Relaxed structures: F-43m ZnS(110) on Pnma Ca2GeO4(010)

3 cells of ZnS(110) on 1 of Ca2GeO4(010), with [001] along [001]; the film is strained by −0.3% and −2.5% in the plane and +1.4% along its normal. The learned potential PET-MAD placed the film on the substrate, for up to three pairs of terminations. DFT then relaxed up to 6 Å on each side of the interface, with the rest of the substrate held and the rest of the film rigid, and the same atoms of each slab alone.

The interface (24 Ca, 12 Ge, 48 O, 30 S and 30 Zn atoms), relaxed in r2SCAN+rVV10:
144
Lattice="5.2371 0 0 0 11.3542 0 0 0 51.84" pbc="T T F"
Ca 4.988 0.56 6.744
O 3.812 9.83 6.698
O 4.711 2.891 7.155
O 4.401 6.026 7.904
O 1.135 10.409 7.998
Ge 5.043 4.382 8.115
Ca 5.108 8.162 8.12
Ge 2.886 10.291 8.105
O 1.52 4.49 8.277
O 3.558 0.561 8.378
Ca 2.704 2.634 8.514
O 3.619 9.378 9.446
O 4.139 3.944 9.63
Ca 2.712 5.812 9.602
Ca 5.197 11.231 9.903
O 1.077 7.643 10.071
O 1.396 1.783 10.157
O 1.18 5.205 11.442
O 3.982 1.031 11.505
Ge 2.241 1.061 11.527
Ca 5.233 3.231 11.505
Ge 0.38 6.785 11.465
O 3.871 6.766 11.477
Ca 2.645 8.812 11.539
O 1.508 10.787 11.538
O 1.487 1.864 12.898
O 1.132 7.541 12.898
Ca 0 0 13.19
Ca 2.619 5.677 13.19
O 4.105 3.813 13.482
O 3.75 9.49 13.482
O 3.729 0.528 14.882
Ca 2.577 2.505 14.882
O 1.386 4.622 14.882
Ge 4.877 4.583 14.882
O 4.126 6.205 14.882
Ca 0.042 8.182 14.882
O 1.232 10.299 14.882
Ge 2.979 10.26 14.882
O 4.105 3.813 16.282
O 3.75 9.49 16.282
Ca 0 0 16.575
Ca 2.619 5.677 16.575
O 1.487 1.864 16.867
O 1.132 7.541 16.867
Ge 2.258 1.094 18.267
O 4.005 1.055 18.267
Ca 5.195 3.172 18.267
O 1.111 5.149 18.267
O 3.851 6.732 18.267
Ge 0.36 6.771 18.267
Ca 2.66 8.849 18.267
O 1.508 10.826 18.267
O 1.487 1.864 19.667
O 1.132 7.541 19.667
Ca 0 0 19.959
Ca 2.619 5.677 19.959
O 4.105 3.813 20.252
O 3.75 9.49 20.252
O 1.387 4.612 21.622
Ge 4.884 4.606 21.609
O 4.175 6.244 21.578
Ca 0.043 8.23 21.591
O 3.783 0.5 21.68
Ca 2.579 2.453 21.712
O 1.244 10.317 21.685
Ge 2.99 10.269 21.667
O 4.037 3.893 22.99
O 3.701 9.463 23.085
Ca 2.638 5.802 23.208
Ca 0.003 11.252 23.525
O 1.125 7.67 23.576
O 1.388 1.72 23.676
O 3.941 1.215 24.71
O 1.055 5.114 24.695
Ca 5.168 3.119 24.782
Ge 0.35 6.729 24.855
O 3.852 6.699 24.963
Ca 2.684 8.842 25.089
Ge 2.294 1.305 25.17
O 1.616 11.055 25.656
O 1.892 2.75 26.178
O 1.357 7.286 26.221
Ca 2.42 5.229 26.507
S 4.42 9.042 27.517
Zn 0.661 10.867 27.457
S 4.504 1.304 27.668
S 4.87 4.97 27.745
Zn 0.855 2.826 27.906
Zn 0.439 7.218 27.958
S 1.941 10.805 29.513
S 2.108 6.988 29.566
Zn 3.343 8.996 29.559
Zn 3.43 1.226 29.652
S 2.165 3.195 29.711
Zn 3.513 5.071 29.662
Zn 0.819 7.025 31.523
S 4.664 8.881 31.493
Zn 0.784 10.761 31.518
S 4.702 1.301 31.573
Zn 0.778 3.195 31.559
S 4.739 5.122 31.58
Zn 3.403 1.317 33.466
S 2.078 3.209 33.465
Zn 3.403 5.101 33.466
S 2.078 6.994 33.465
Zn 3.403 8.886 33.466
S 2.078 10.779 33.465
S 4.696 1.317 35.391
Zn 0.784 3.209 35.391
S 4.696 5.101 35.391
Zn 0.784 6.994 35.391
S 4.696 8.886 35.391
Zn 0.784 10.779 35.391
Zn 3.403 1.317 37.316
S 2.078 3.209 37.316
Zn 3.403 5.101 37.316
S 2.078 6.994 37.316
Zn 3.403 8.886 37.316
S 2.078 10.779 37.316
S 4.696 1.317 39.241
Zn 0.784 3.209 39.241
S 4.696 5.101 39.241
Zn 0.784 6.994 39.241
S 4.696 8.886 39.241
Zn 0.784 10.779 39.241
Zn 3.392 1.324 41.137
Zn 3.392 5.108 41.137
Zn 3.392 8.893 41.137
S 2.059 3.216 41.186
S 2.059 7 41.186
S 2.059 10.785 41.186
S 4.702 1.328 43.059
S 4.702 5.112 43.059
S 4.702 8.897 43.059
Zn 0.798 3.22 43.173
Zn 0.798 7.005 43.173
Zn 0.798 10.79 43.173
Zn 3.028 1.33 44.583
Zn 3.028 5.114 44.583
Zn 3.028 8.899 44.583
S 1.977 3.221 45.152
S 1.977 7.006 45.152
S 1.977 10.791 45.152

The strained slab of F-43m ZnS(110) alone (30 S and 30 Zn atoms), relaxed in r2SCAN+rVV10:
60
Lattice="5.2371 0 0 0 11.3542 0 0 0 30.72" pbc="T T F"
S 4.585 1.315 6.56
S 4.587 5.1 6.56
S 4.585 8.886 6.558
Zn 0.399 3.209 7.127
Zn 0.4 6.995 7.126
Zn 0.401 10.778 7.126
Zn 3.409 1.315 8.543
Zn 3.409 5.099 8.543
Zn 3.41 8.884 8.542
S 2.074 3.207 8.655
S 2.075 6.992 8.653
S 2.075 10.777 8.654
S 4.674 1.314 10.53
S 4.673 5.098 10.53
S 4.673 8.882 10.53
Zn 0.769 3.206 10.578
Zn 0.769 6.99 10.576
Zn 0.769 10.775 10.578
Zn 3.402 1.311 12.476
S 2.077 3.203 12.475
Zn 3.402 5.096 12.476
S 2.077 6.988 12.475
Zn 3.402 8.88 12.476
S 2.077 10.773 12.475
S 4.695 1.311 14.4
Zn 0.783 3.203 14.401
S 4.695 5.096 14.4
Zn 0.783 6.988 14.401
S 4.695 8.88 14.4
Zn 0.783 10.773 14.401
Zn 3.402 1.311 16.326
S 2.077 3.203 16.326
Zn 3.402 5.096 16.326
S 2.077 6.988 16.326
Zn 3.402 8.88 16.326
S 2.077 10.773 16.326
S 4.695 1.311 18.251
Zn 0.783 3.203 18.251
S 4.695 5.096 18.251
Zn 0.783 6.988 18.251
S 4.695 8.88 18.251
Zn 0.783 10.773 18.251
Zn 3.391 1.318 20.147
Zn 3.391 5.103 20.147
Zn 3.391 8.887 20.147
S 2.058 3.21 20.196
S 2.058 6.995 20.196
S 2.058 10.779 20.196
S 4.701 1.322 22.069
S 4.701 5.107 22.069
S 4.701 8.891 22.069
Zn 0.797 3.214 22.184
Zn 0.797 6.999 22.184
Zn 0.797 10.784 22.184
Zn 3.027 1.324 23.593
Zn 3.027 5.109 23.593
Zn 3.027 8.893 23.593
S 1.976 3.216 24.162
S 1.976 7 24.162
S 1.976 10.785 24.162
